Relaxed structures from a DFT study of these cases:
- an O vacancy with added 2 F near the interface of amorphous Al2O3 on amorphous InGaZnO4
- an O vacancy near the interface of amorphous Al2O3 on amorphous InGaZnO4

They can include metastable forms and reference structures, such as a clean host or a free molecule. Learned potentials proposed many of the starting structures, and made any amorphous part.

A periodic cell (Al52F2Ga20In20O157Zn20), relaxed in r2SCAN:
271
Lattice="11 0 0 0 11 0 0 0 25.6374" pbc="T T T"
O 7.587 9.498 0.215
Ga 8.31 3.791 0.348
O 0.271 9.916 0.251
In 2.605 3.943 0.469
Zn 3.558 0.532 0.641
Zn 6.911 0.244 0.663
O 5.715 7.244 0.665
Ga 5.706 5.342 1.068
O 8.96 5.367 1.139
In 3.584 7.535 1.06
O 1.397 7.718 1.123
In 9.405 9.087 1.062
O 5.85 3.246 1.174
In 10.956 6.145 1.17
O 3.85 5.406 1.274
O 3.095 2.195 1.628
O 9.107 2.688 1.628
Zn 0.013 2.895 1.646
O 3.342 9.826 1.596
O 0.414 0.969 1.748
Zn 1.466 9.639 1.845
O 0.943 4.482 2.184
O 5.824 0.289 2.353
O 8.807 10.594 2.487
Ga 5.806 2.124 2.563
O 9.657 7.561 2.553
O 6.387 5.571 2.866
Zn 8.455 5.839 2.994
Ga 10.38 0.303 3.1
O 4.288 7.707 3.086
Ga 2.849 2.023 3.426
Zn 8.859 2.88 3.523
O 0.419 9.734 3.515
In 4.277 9.887 3.485
O 1.052 6.72 3.723
O 7.161 2.091 3.826
O 4.6 2.684 3.886
Zn 4.993 4.692 3.97
Ga 1.342 4.875 3.977
Ga 10.743 7.993 3.99
In 7.383 10.919 4.131
O 2.916 0.367 4.172
O 9.363 4.55 4.281
Zn 2.874 7.124 4.271
In 6.024 7.324 4.287
O 1.639 3.005 4.358
O 10.11 1.463 4.504
O 6.028 9.389 4.463
O 3.211 5.191 4.567
O 7.924 6.887 4.996
O 2.958 8.833 5.143
Zn 1.612 10.198 5.057
Ga 5.729 2.42 5.494
O 6.176 4.232 5.531
O 8.758 10.057 5.497
Zn 0.129 2.945 5.66
O 10.647 8.122 5.793
O 0.856 4.903 5.91
O 6.607 0.896 5.953
In 8.275 4.982 5.976
O 5.064 6.826 6.128
In 2.802 4.045 6.382
In 9.765 0.539 6.503
O 4.158 2.332 6.586
In 8.651 8.227 6.591
Zn 0.279 6.527 6.748
O 0.815 10.736 6.748
In 3.873 8.284 6.945
O 9.73 2.627 7.041
Zn 2.759 0.928 7.089
O 1.505 2.515 7.172
O 4.153 10.391 7.31
Zn 5.65 5.387 7.365
O 9.388 6.301 7.399
O 1.729 7.672 7.633
In 6.361 10.817 7.676
O 7.424 4.419 7.804
O 7.039 8.805 7.814
Ga 0.799 9.284 7.919
O 4.002 4.508 8.041
O 8.44 0.406 8.17
In 8.086 2.546 8.523
Ga 4.414 2.709 8.555
O 6.074 1.869 8.659
O 10.121 9.054 8.696
In 0.246 3.054 8.783
Zn 8.511 5.527 9.04
O 3.328 1.168 9.105
O 4.191 8.313 9.051
Ga 3.872 10.211 9.216
O 5.949 6.106 9.261
O 1.957 9.768 9.35
O 10.932 1.141 9.574
O 9.441 3.821 9.645
Zn 2.253 7.588 9.594
In 6.305 8.141 9.672
O 5.687 10.378 9.824
O 1.672 3.911 10.012
In 9.362 10.921 10.035
Zn 1.645 0.533 10.086
Ga 9.986 7.911 10.212
Ga 4.705 5.275 10.314
O 8.322 7.058 10.272
O 4.532 3.412 10.387
O 0.497 6.939 10.433
Zn 6.106 1.258 10.565
O 8.058 1.513 10.595
O 3.213 6.381 10.752
Ga 2.866 3.018 11.181
O 9.731 9.374 11.378
In 1.192 5.325 11.633
O 2.202 1.393 11.681
In 9.23 2.853 11.678
O 3.376 9.314 11.813
O 5.449 5.903 12.01
Zn 7.548 6.254 12.008
Ga 4.226 7.477 11.969
O 5.893 8.467 11.971
O 5.215 1.188 12.242
O 10.981 3.647 12.283
O 8.127 4.488 12.404
Zn 4.985 10.297 12.37
O 2.811 4.217 12.553
O 10.122 1.025 12.715
Ga 0.949 1.242 12.996
Ga 9.771 8.981 13.202
O 8.303 7.755 13.265
Ga 2.269 9.063 13.298
Zn 4.354 4.866 13.404
O 3.232 7.299 13.484
O 0.507 8.273 13.475
Ga 5.914 1.99 13.7
O 0.52 5.609 13.665
O 7.763 2.109 13.841
Ga 6.676 8.422 13.781
O 1.543 10.723 13.863
O 5.87 3.803 13.998
Al 0.058 3.969 14.083
Al 7.748 4.001 14.056
O 6.227 10.175 14.085
O 0.943 2.445 14.341
Al 0.604 6.969 14.696
O 9.468 9.961 14.739
In 9.399 1.099 14.753
O 9.423 3.716 14.854
O 7.474 5.538 15.014
O 3.137 9.199 15.067
O 5.716 7.551 15.199
O 4.114 5.651 15.326
Al 3.639 7.464 15.303
O 5.262 1.422 15.381
Al 1.965 10.405 15.596
O 1.971 6.744 15.741
O 10.192 7.205 15.708
Al 6.072 10.898 15.684
O 3.051 3.366 15.817
Al 5.823 5.622 15.782
Al 1.407 2.483 16.074
O 0.653 4.229 16.061
Al 2.44 5.017 16.076
Al 8.604 6.462 16.081
F 7.692 0.298 16.202
Al 9.843 8.943 16.228
O 2.235 0.952 16.296
O 0.536 9.6 16.338
Al 4.56 2.724 16.431
O 8.147 8.227 16.364
O 10.527 1.837 16.471
Al 9.8 3.523 16.683
O 5.728 4.05 16.751
O 5.501 9.678 16.767
Al 6.472 8.15 16.91
O 8.89 5.063 17.183
O 6.655 6.323 17.331
O 3.964 7.601 17.295
O 8.005 2.712 17.356
Al 7.239 4.274 17.637
O 2.767 10.121 17.69
O 4.226 1.913 17.942
O 2.511 5.155 17.855
Al 4.203 9.242 17.867
O 1.517 2.535 18.041
Al 1.052 9.524 18.039
Al 2.607 0.993 18.134
Al 2.745 6.812 18.346
Al 7.825 1.339 18.417
O 10.173 8.994 18.391
O 10.28 3.436 18.505
O 6.33 0.433 18.581
O 9.395 0.604 18.575
Al 10.877 1.708 18.583
O 1.38 7.887 18.55
Al 1.147 4.245 18.652
O 6.658 8.429 18.689
O 0.885 0.141 18.793
O 0.089 5.674 18.855
Al 7.173 6.738 19.135
Al 9.422 4.989 19.216
Al 10.692 7.361 19.214
O 7.429 4.712 19.344
O 8.921 6.794 19.277
Al 4.991 1.485 19.511
O 4.511 9.293 19.648
Al 9.491 10.164 19.576
Al 6.329 9.916 19.776
O 3.266 0.831 19.906
O 3.423 6.695 19.975
F 7.866 1.754 20.15
O 5.908 6.369 20.333
O 0.425 1.876 20.405
O 1.849 4.213 20.362
O 7.99 10.03 20.403
O 5.727 2.864 20.456
Al 0.965 0.167 20.679
Al 6.072 4.629 20.81
Al 4.816 7.733 20.757
O 2.027 9.711 20.83
O 5.552 0.326 20.864
O 9.737 4.709 20.95
O 0.074 7.453 20.951
O 10.431 10.32 21.024
Al 3.723 10.409 20.963
Al 2.902 5.451 21.108
Al 1.246 2.955 21.479
O 6.179 8.757 21.455
Al 6.719 1.698 21.673
O 4.336 4.621 21.736
Al 0.016 5.776 21.801
Al 1.623 8.152 21.761
O 3.586 8.257 22
Al 7.595 9.599 22.086
O 1.767 6.281 22.171
O 7.14 4.894 22.305
O 8.261 2.479 22.4
Al 8.845 4.249 22.437
O 0.972 0.452 22.495
O 2.663 2.429 22.489
O 0.397 3.949 22.643
O 3.844 10.918 22.746
Al 10.584 10.237 22.84
O 7.071 0.123 22.916
Al 4.157 3.286 22.882
O 9.058 9.076 22.965
O 5.614 2.277 23.082
O 9.751 5.948 23.08
Al 2.441 0.824 23.287
O 0.736 8.848 23.261
O 5.031 6.552 23.647
Al 4.157 8.027 23.634
Al 5.402 10.964 23.643
Al 6.551 5.8 23.717
Al 9.273 7.476 23.768
Al 8.722 1.763 23.933
O 10.012 0.549 24.194
O 7.58 7.19 24.198
O 5.396 9.23 24.21
O 9.342 3.592 24.317
Al 0.122 3.932 24.353
O 4.089 3.451 24.65
O 2.834 8.134 24.766
O 2.136 0.508 24.95
Al 5.733 2.648 25.017
Al 1.04 8.414 25.009
O 6.694 4.639 25.1
O 5.21 0.826 25.218
O 7.504 1.963 25.218
O 1.016 5.158 25.216
O 10.267 7.667 25.231
Al 6.546 8.269 25.17
O 0.634 2.577 25.358
Al 0.444 0.743 25.51

A periodic cell (Al52F2Ga20In20O157Zn20), relaxed in r2SCAN:
271
Lattice="11 0 0 0 11 0 0 0 25.6374" pbc="T T T"
O 7.567 9.49 0.243
O 0.261 9.914 0.24
Ga 8.258 3.754 0.301
In 2.551 3.948 0.505
Zn 6.856 0.248 0.628
O 5.678 7.173 0.617
Zn 3.593 0.524 0.705
O 8.946 5.34 1.038
Ga 5.67 5.296 1.087
In 3.562 7.522 1.094
O 1.373 7.71 1.123
In 9.401 9.094 1.103
O 5.867 3.244 1.171
In 10.937 6.134 1.161
O 3.816 5.394 1.321
O 3.07 2.208 1.62
O 9.036 2.665 1.584
Zn 10.942 2.874 1.65
O 3.338 9.759 1.566
O 0.396 0.96 1.735
Zn 1.47 9.64 1.835
O 5.596 0.331 2.145
O 0.891 4.451 2.182
O 9.674 7.508 2.538
Ga 5.784 2.095 2.556
O 8.833 10.512 2.614
O 6.391 5.578 2.863
Zn 8.434 5.793 2.9
Ga 10.412 0.297 3.128
O 4.359 7.723 3.097
Ga 2.869 2.012 3.419
In 4.374 9.912 3.428
Zn 8.809 2.845 3.5
O 0.444 9.708 3.505
O 1.115 6.695 3.699
O 7.129 1.97 3.816
O 4.607 2.691 3.88
Zn 5.003 4.713 4.009
Ga 1.321 4.838 3.974
Ga 10.789 7.944 3.965
O 2.949 0.332 4.104
O 9.268 4.554 4.205
Zn 2.932 7.114 4.295
In 6.105 7.39 4.283
O 10.039 1.514 4.417
O 1.651 2.963 4.358
O 6.174 9.475 4.37
In 7.634 10.957 4.428
O 3.198 5.172 4.568
O 7.976 6.971 5.028
Zn 1.671 10.153 5.008
O 3.056 8.827 5.152
Ga 5.726 2.382 5.496
O 6.19 4.19 5.521
Zn 0.077 2.719 5.627
O 10.738 8.087 5.763
O 0.777 4.801 5.859
In 8.252 5.033 5.925
O 8.93 10.175 5.864
O 6.67 0.943 6.091
O 5.129 6.792 6.089
In 2.747 3.97 6.324
O 4.119 2.269 6.536
Zn 0.308 6.45 6.689
In 8.747 8.238 6.684
O 0.994 10.669 6.763
In 3.994 8.265 6.946
Zn 2.759 0.843 7.071
O 1.467 2.45 7.138
O 9.717 2.471 7.13
In 9.935 0.342 7.261
O 9.424 6.271 7.347
Zn 5.635 5.351 7.367
O 4.208 10.356 7.366
O 1.857 7.515 7.56
O 7.435 4.462 7.778
O 6.992 8.789 7.796
Ga 0.924 9.105 7.78
In 6.362 10.833 7.808
O 3.964 4.472 7.973
O 10.195 8.925 8.426
In 8.034 2.59 8.513
Ga 4.337 2.68 8.492
O 8.303 0.365 8.596
O 6.009 1.898 8.65
In 0.245 3.047 8.738
Zn 8.522 5.614 8.985
O 3.245 1.161 9.071
O 4.212 8.255 9.069
O 5.959 6.074 9.291
O 1.947 9.676 9.308
Ga 3.825 10.16 9.262
O 10.783 1.019 9.361
Zn 2.285 7.505 9.544
O 9.525 3.976 9.556
In 6.327 8.143 9.663
Zn 1.51 0.464 9.94
O 5.568 10.408 9.932
O 1.666 3.878 9.989
Ga 10.057 7.999 10.078
O 8.358 7.16 10.22
Ga 4.723 5.246 10.348
O 0.502 6.908 10.341
O 4.522 3.38 10.357
In 9.149 0.23 10.626
Zn 6.002 1.531 10.598
O 7.91 2.018 10.64
O 3.198 6.33 10.779
Ga 2.856 2.961 11.13
O 10.062 9.416 11.277
O 2.117 1.341 11.534
In 9.22 3.272 11.555
In 1.257 5.343 11.584
F 7.59 10.442 11.749
O 3.471 9.317 11.783
O 5.399 5.848 12.04
Zn 7.495 6.428 11.97
Ga 4.22 7.463 11.983
O 5.943 8.326 11.99
Zn 5.295 10.295 12.063
O 5.161 1.23 12.277
O 0.021 3.684 12.286
O 10.123 1.064 12.475
O 8.117 4.713 12.484
O 2.801 4.112 12.555
Ga 0.947 1.248 12.891
Ga 9.814 9.014 13.057
O 8.351 7.82 13.271
Ga 2.34 9.146 13.255
Zn 4.341 4.794 13.404
O 3.218 7.358 13.501
O 0.554 8.346 13.471
O 0.613 5.636 13.628
Ga 5.955 1.98 13.698
Ga 6.716 8.482 13.785
O 1.541 10.774 13.838
O 7.796 2.17 13.888
O 5.877 3.791 14.022
Al 0.076 4.026 14.079
Al 7.725 4.069 14.078
O 6.213 10.194 14.116
O 0.745 2.35 14.335
In 9.529 1.219 14.576
Al 0.652 7.015 14.631
O 9.479 10.072 14.582
O 9.429 3.827 14.832
O 7.436 5.586 15.06
O 3.112 9.253 15.097
O 5.726 7.619 15.239
O 4.101 5.691 15.309
Al 3.618 7.515 15.305
O 5.292 1.47 15.417
O 10.192 7.251 15.593
Al 1.909 10.439 15.584
Al 5.962 10.891 15.663
O 3.029 3.379 15.774
Al 5.794 5.724 15.816
O 1.957 6.782 15.755
O 0.662 4.241 15.986
Al 2.437 5.048 16.047
Al 8.626 6.515 16.04
Al 9.832 8.997 15.982
Al 1.371 2.497 16.063
F 7.649 0.284 16.318
O 2.207 0.978 16.297
O 8.175 8.302 16.332
Al 4.556 2.789 16.421
O 0.452 9.674 16.355
O 10.46 1.865 16.484
Al 9.771 3.575 16.654
O 5.691 4.138 16.786
O 5.484 9.738 16.847
Al 6.502 8.222 16.938
O 7.998 2.806 17.207
O 8.91 5.147 17.175
O 3.938 7.639 17.291
O 6.658 6.402 17.368
Al 7.244 4.362 17.605
O 2.706 10.165 17.728
O 2.493 5.181 17.828
Al 7.827 1.221 17.877
O 4.242 1.954 17.933
Al 4.137 9.273 17.88
O 1.497 2.582 18.03
Al 2.593 1.04 18.142
Al 0.962 9.584 18.076
Al 2.701 6.848 18.318
O 10.273 3.508 18.477
O 1.352 7.937 18.534
O 6.423 0.541 18.64
Al 10.851 1.79 18.633
O 10.181 9.101 18.583
O 9.276 0.803 18.742
Al 1.14 4.295 18.654
O 6.74 8.512 18.714
O 0.829 0.217 18.816
O 0.102 5.737 18.878
Al 9.435 5.047 19.214
Al 7.193 6.799 19.155
O 7.457 4.74 19.321
O 8.931 6.835 19.32
Al 10.685 7.436 19.269
Al 5.054 1.52 19.486
O 4.523 9.327 19.645
Al 9.452 10.293 19.668
Al 6.34 9.957 19.814
O 3.287 0.885 19.892
O 3.428 6.73 19.936
O 1.859 4.231 20.342
O 5.926 6.387 20.332
O 0.416 1.931 20.433
O 5.974 2.799 20.429
O 7.958 10.193 20.509
Al 0.947 0.211 20.716
Al 6.131 4.621 20.782
Al 4.816 7.748 20.757
O 2.018 9.751 20.828
O 5.525 0.353 20.872
O 9.757 4.707 20.939
O 0.089 7.473 20.996
Al 3.708 10.455 20.951
Al 2.924 5.471 21.056
O 10.411 10.399 21.095
O 6.186 8.773 21.448
Al 1.273 2.993 21.487
O 4.356 4.567 21.608
Al 6.577 1.662 21.817
Al 0.036 5.785 21.823
Al 1.634 8.177 21.778
O 3.585 8.263 22.003
Al 7.571 9.616 22.141
O 8.248 2.338 22.236
O 1.808 6.281 22.155
O 7.173 4.866 22.282
Al 8.851 4.197 22.389
O 0.992 0.489 22.526
O 2.676 2.466 22.503
O 0.42 3.985 22.639
O 3.829 10.925 22.743
Al 4.121 3.391 22.916
Al 10.589 10.257 22.884
O 6.95 0.102 22.985
O 9.04 9.082 22.988
O 5.597 2.439 23.098
O 9.76 5.952 23.085
Al 2.455 0.866 23.325
O 0.746 8.868 23.274
O 5.007 6.443 23.525
Al 4.124 7.908 23.634
Al 6.559 5.769 23.695
Al 5.315 10.822 23.713
Al 9.259 7.471 23.775
Al 8.699 1.736 23.867
O 9.986 0.536 24.178
O 9.294 3.545 24.186
O 7.555 7.178 24.183
O 5.348 9.124 24.243
Al 0.081 3.932 24.338
O 4.043 3.506 24.679
O 2.808 8.035 24.757
O 2.149 0.534 24.983
Al 5.699 2.672 24.999
Al 1.026 8.395 25.018
O 5.157 0.844 25.149
O 6.663 4.606 25.065
O 7.476 1.953 25.152
O 0.981 5.148 25.209
O 10.244 7.676 25.235
Al 6.552 8.235 25.208
O 0.559 2.572 25.342
Al 0.444 0.743 25.518

A periodic cell (Al52F2Ga20In20O157Zn20), relaxed in r2SCAN:
271
Lattice="11 0 0 0 11 0 0 0 25.6374" pbc="T T T"
O 7.598 9.46 0.24
O 0.302 9.899 0.247
Ga 8.306 3.721 0.326
In 2.588 3.928 0.501
O 5.721 7.156 0.648
Zn 6.952 0.226 0.697
Zn 3.598 0.518 0.711
Ga 5.711 5.274 1.082
O 8.989 5.301 1.079
In 3.602 7.496 1.096
O 1.414 7.7 1.139
In 9.437 9.08 1.079
O 5.888 3.207 1.181
In 10.968 6.124 1.176
O 3.857 5.365 1.32
O 3.11 2.188 1.645
O 9.088 2.635 1.624
O 3.369 9.781 1.602
Zn 10.99 2.87 1.657
O 0.415 0.951 1.762
Zn 1.494 9.627 1.85
O 0.943 4.447 2.172
O 5.808 0.27 2.33
O 9.664 7.51 2.531
O 8.818 10.565 2.519
Ga 5.819 2.091 2.58
O 6.421 5.542 2.861
Zn 8.461 5.783 2.938
Ga 10.392 0.288 3.131
O 4.349 7.686 3.095
Ga 2.87 2.01 3.442
Zn 8.871 2.84 3.536
O 0.419 9.701 3.49
In 4.31 9.872 3.494
O 1.089 6.697 3.68
O 7.176 2.046 3.833
O 4.62 2.67 3.89
Zn 5.013 4.687 3.975
Ga 1.349 4.855 3.961
Ga 10.762 7.945 3.964
O 2.925 0.343 4.158
O 9.36 4.536 4.241
In 7.443 10.916 4.217
O 1.641 2.986 4.346
Zn 2.911 7.099 4.268
In 6.081 7.327 4.305
O 10.105 1.44 4.532
O 3.22 5.168 4.543
O 6.067 9.398 4.47
O 7.969 6.914 5.015
Zn 1.612 10.159 5.027
O 2.982 8.818 5.11
Ga 5.736 2.415 5.514
O 6.195 4.221 5.519
Zn 0.119 2.909 5.635
O 8.803 10.092 5.608
O 10.699 8.109 5.753
O 0.845 4.89 5.872
O 6.656 0.926 6.008
In 8.299 4.999 5.951
O 5.062 6.803 6.101
In 2.79 4.043 6.352
O 4.138 2.333 6.553
In 9.808 0.527 6.678
Zn 0.319 6.522 6.73
In 8.733 8.24 6.657
O 0.875 10.738 6.727
In 3.909 8.291 6.919
Zn 2.75 0.915 7.034
O 9.714 2.638 7.039
O 1.493 2.528 7.15
O 4.17 10.399 7.274
Zn 5.642 5.38 7.36
O 9.437 6.269 7.366
O 1.782 7.648 7.598
In 6.399 10.833 7.721
O 7.427 4.461 7.778
O 7.017 8.801 7.773
Ga 0.838 9.255 7.866
O 3.971 4.513 8.017
O 8.446 0.429 8.34
In 8.059 2.59 8.498
Ga 4.364 2.723 8.527
O 10.132 8.938 8.486
O 6.043 1.939 8.623
In 0.246 3.112 8.744
O 3.298 1.184 9.044
Zn 8.502 5.58 9.002
O 4.182 8.328 9.018
Ga 3.862 10.228 9.171
O 5.92 6.084 9.255
O 1.95 9.772 9.325
O 10.936 1.142 9.407
O 9.453 3.897 9.593
Zn 2.258 7.608 9.579
In 6.289 8.14 9.615
O 5.645 10.459 9.802
Zn 1.635 0.567 9.998
O 1.611 3.995 10.019
Ga 9.969 7.971 10.085
O 8.322 7.105 10.203
Ga 4.67 5.287 10.314
In 9.368 0.221 10.352
O 4.469 3.42 10.388
O 0.485 7.028 10.446
Zn 6.015 1.37 10.52
O 7.961 1.76 10.626
O 3.179 6.397 10.761
Ga 2.789 3.095 11.168
O 9.761 9.42 11.282
O 2.179 1.432 11.611
In 9.157 3.146 11.609
In 1.165 5.439 11.67
O 5.929 8.378 11.727
O 3.398 9.326 11.833
O 5.374 5.87 12.026
Zn 7.396 6.458 11.965
Ga 4.243 7.5 11.957
O 5.236 1.121 12.22
Zn 5.162 10.187 12.227
O 10.942 3.756 12.293
O 10.131 1.066 12.439
O 8.06 4.698 12.405
O 2.72 4.233 12.599
Ga 0.951 1.241 12.917
Ga 9.793 9.007 13.088
O 8.31 7.827 13.206
Ga 2.283 9.087 13.301
Zn 4.291 4.896 13.408
O 3.231 7.319 13.485
O 0.484 8.321 13.53
Ga 5.885 2.036 13.621
O 7.746 2.2 13.7
O 0.445 5.693 13.732
O 1.484 10.742 13.85
O 5.826 3.831 14.014
Al 7.693 4.093 14.016
Al 0.019 4.03 14.091
O 6.131 10.063 14.073
Ga 6.945 8.436 14.235
O 0.764 2.389 14.315
In 9.451 1.259 14.539
O 9.382 10.101 14.535
O 9.369 3.741 14.818
Al 0.495 7.047 14.794
O 7.41 5.599 15.005
O 3.049 9.214 15.113
O 5.034 1.444 15.21
Al 3.594 7.471 15.291
O 5.582 7.539 15.26
O 4.052 5.634 15.36
Al 1.84 10.411 15.608
Al 5.75 10.894 15.56
O 2.968 3.359 15.807
Al 5.774 5.623 15.807
O 1.917 6.769 15.771
O 10.047 7.355 15.789
F 7.303 0.597 16.01
O 0.603 4.215 16.024
O 7.871 8.31 16.03
Al 1.324 2.458 16.069
Al 2.383 5.024 16.065
Al 8.491 6.491 16.142
Al 9.65 9.186 16.086
O 2.182 0.95 16.304
O 10.448 1.81 16.426
Al 4.506 2.737 16.37
O 0.394 9.663 16.385
Al 9.763 3.498 16.668
O 5.726 4.04 16.768
O 5.394 9.755 16.817
Al 6.298 8.165 16.947
F 8.841 10.38 17.148
O 8.074 2.655 17.244
O 8.865 5.045 17.16
O 6.708 6.377 17.317
O 3.992 7.625 17.335
Al 7.269 4.152 17.64
O 2.666 10.144 17.738
Al 7.998 0.959 17.764
O 2.498 5.162 17.84
O 4.297 1.856 17.876
Al 4.098 9.281 17.917
O 1.501 2.546 18.067
Al 0.936 9.557 18.109
Al 2.597 1.012 18.152
Al 2.734 6.821 18.341
O 10.308 3.487 18.497
O 1.394 7.909 18.548
O 6.527 0.438 18.618
Al 1.155 4.272 18.67
O 6.718 8.455 18.677
O 10.26 9.069 18.749
Al 10.876 1.791 18.791
O 0.84 0.196 18.887
O 0.119 5.71 18.901
O 9.306 0.918 18.984
Al 7.2 6.744 19.123
Al 9.454 5.01 19.215
O 7.461 4.687 19.316
O 8.941 6.795 19.262
Al 10.72 7.405 19.303
Al 5.15 1.453 19.43
O 4.546 9.304 19.662
Al 9.506 10.319 19.733
Al 6.396 9.916 19.786
O 3.362 0.861 19.874
O 3.463 6.697 19.953
O 5.951 6.347 20.324
O 5.997 2.757 20.427
O 1.898 4.217 20.36
O 0.488 1.909 20.525
O 8.001 10.078 20.515
Al 0.978 0.175 20.785
Al 6.157 4.582 20.783
Al 4.848 7.721 20.761
O 5.589 0.311 20.858
O 2.072 9.738 20.879
O 9.771 4.69 20.952
O 0.12 7.429 21.032
Al 3.769 10.457 20.959
Al 2.965 5.45 21.083
O 10.432 10.4 21.181
Al 1.347 2.994 21.529
O 6.207 8.721 21.471
O 4.396 4.538 21.634
Al 6.613 1.62 21.809
Al 0.07 5.75 21.845
Al 1.674 8.145 21.803
O 3.618 8.205 22.023
O 1.845 6.248 22.184
Al 7.6 9.562 22.152
O 8.277 2.312 22.256
O 7.195 4.829 22.293
Al 8.874 4.161 22.398
O 2.727 2.435 22.534
O 1.038 0.44 22.597
O 0.459 3.971 22.659
O 3.896 10.911 22.768
Al 4.178 3.352 22.933
Al 10.62 10.223 22.941
O 6.998 0.066 22.997
O 9.067 9.046 23.03
O 5.638 2.375 23.122
O 9.794 5.908 23.115
O 0.778 8.825 23.3
Al 2.51 0.834 23.351
O 5.038 6.401 23.586
Al 4.168 7.876 23.647
Al 6.595 5.731 23.711
Al 9.295 7.432 23.793
Al 5.375 10.799 23.753
Al 8.724 1.702 23.881
O 10.012 0.514 24.223
O 9.327 3.513 24.207
O 7.593 7.134 24.205
O 5.388 9.092 24.256
Al 0.107 3.926 24.352
O 4.091 3.46 24.697
O 2.856 8.026 24.779
O 2.184 0.525 25.01
Al 5.743 2.626 25.026
Al 1.07 8.369 25.034
O 6.71 4.573 25.089
O 5.219 0.792 25.226
O 7.522 1.924 25.187
O 1.015 5.141 25.218
Al 6.587 8.2 25.217
O 10.284 7.646 25.253
O 0.603 2.566 25.359
Al 0.471 0.734 25.532
